Relaxed crystal structures

LiMgSb (P63mc), relaxed in r2SCANh:
{"group": "P6_3mc", "cell": {"a": 4.656, "c": 7.764}, "sites": [["Li", "2a", 0, 0, 0.33], ["Mg", "2b", "1/3", "2/3", 0.565], ["Sb", "2b", "1/3", "2/3", -0.0649]]}

AlSbTe (Pmc21), relaxed in r2SCANh:
{"group": "Pmc2_1", "cell": {"a": 4.125, "b": 8.793, "c": 11.633}, "sites": [["Al", "2a", 0, 0.9865, 0.851], ["Al", "2b", 0.5, 0.1946, 0.0631], ["Te", "2b", 0.5, 0.911, -0.0128], ["Te", "2a", 0, 0.2454, 0.2027], ["Sb", "2a", 0, 0.2696, 0.7648], ["Sb", "2b", 0.5, 0.4028, 0.8995]]}

AlSbTe (Cmc21), relaxed in r2SCANh:
{"group": "Cmc2_1", "cell": {"a": 4.114, "b": 17.034, "c": 12.13}, "sites": [["Al", "4a", 0, 0.9931, 0.851], ["Al", "4a", 0, 0.5905, 0.0617], ["Te", "4a", 0, 0.4472, 0.978], ["Te", "4a", 0, 0.1173, 0.195], ["Sb", "4a", 0, 0.1417, 0.7788], ["Sb", "4a", 0, 0.7044, 0.9144]]}

AlSbTe (P31m), relaxed in r2SCANh:
{"group": "P31m", "cell": {"a": 6.983, "c": 8.008}, "sites": [["Te", "1a", 0, 0, 0.985], ["Te", "2b", "1/3", "2/3", 0.046], ["Al", "3c", 0.3051, 0, 0.1809], ["Sb", "3c", 0.2357, 0, 0.5071]]}

AlSbTe (R3), relaxed in r2SCANh:
{"group": "R3", "cell": {"a": 6.997, "c": 22.916}, "sites": [["Te", "3a", 0, 0, 0.9947], ["Te", "3a", "1/3", "2/3", 0.0177], ["Te", "3a", "2/3", "1/3", 0.0173], ["Al", "9b", 0.3036, 0.0001, 0.0638], ["Sb", "9b", 0.2331, -0.0034, 0.1778]]}

AlSbTe (Cc), relaxed in r2SCANh:
{"group": "Cc", "cell": {"a": 15.227, "b": 7.961, "c": 6.96, "beta": 92.28}, "sites": [["Al", "4a", 0.0742, 0.1264, 0.034], ["Al", "4a", 0.1, 0.3303, 0.507], ["Te", "4a", -0.0157, 0.1153, 0.3518], ["Te", "4a", 0.0259, 0.6018, 0.3371], ["Sb", "4a", 0.2473, 0.1329, 0.0801], ["Sb", "4a", 0.2664, 0.2151, 0.487]]}

AlSbTe (Pm), relaxed in r2SCANh:
{"group": "Pm", "cell": {"a": 6.922, "b": 4.126, "c": 7.895, "beta": 106.84}, "sites": [["Te", "1a", 0, 0, 0], ["Al", "1a", 0.4018, 0, 0.1147], ["Te", "1b", 0.476, 0.5, 0.9277], ["Al", "1b", 0.8538, 0.5, 0.1369], ["Sb", "1a", 0.5943, 0, 0.4618], ["Sb", "1b", 0.8823, 0.5, 0.4783]]}

AlSbTe (Ima2), relaxed in r2SCANh:
{"group": "Ima2", "cell": {"a": 4.133, "b": 21.663, "c": 11.533}, "sites": [["Al", "4b", 0.25, 0.2444, 0.851], ["Al", "4b", 0.25, 0.6692, 0.0635], ["Te", "4b", 0.25, 0.7848, 0.9891], ["Te", "4b", 0.25, 0.3513, 0.2046], ["Sb", "4b", 0.25, 0.3586, 0.7617], ["Sb", "4b", 0.25, 0.5863, 0.8957]]}

AlSbTe (C2/m), relaxed in r2SCANh:
{"group": "C2/m", "cell": {"a": 30.17, "b": 4.132, "c": 6.908, "beta": 94.28}, "sites": [["Te", "4i", 0.0735, 0, 0.3179], ["Al", "4i", 0.1023, 0, 0.9629], ["Te", "4i", 0.5555, 0, 0.8109], ["Al", "4i", 0.6084, 0, 0.5194], ["Sb", "4i", 0.1894, 0, 0.9139], ["Sb", "4i", 0.6942, 0, 0.6324]]}

LiSrSb (Pnma), relaxed in r2SCANh:
{"group": "Pnma", "cell": {"a": 8.049, "b": 4.826, "c": 8.482}, "sites": [["Li", "4c", 0.1584, 0.25, 0.075], ["Sr", "4c", 0.0042, 0.25, 0.708], ["Sb", "4c", 0.2766, 0.25, 0.4066]]}

AlSbTe (I-4m2), relaxed in r2SCANh:
{"group": "I-4m2", "cell": {"a": 10.62, "c": 9.361}, "sites": [["Sb", "8i", 0.1682, 0, 0.0724], ["Al", "8i", 0.3456, 0, 0.8765], ["Te", "8i", 0.3001, 0, 0.5973]]}

LiZnSb (P63mc), relaxed in r2SCANh:
{"group": "P6_3mc", "cell": {"a": 4.422, "c": 7.152}, "sites": [["Li", "2a", 0, 0, 0.309], ["Zn", "2b", "1/3", "2/3", 0.639], ["Sb", "2b", "1/3", "2/3", 0.0219]]}
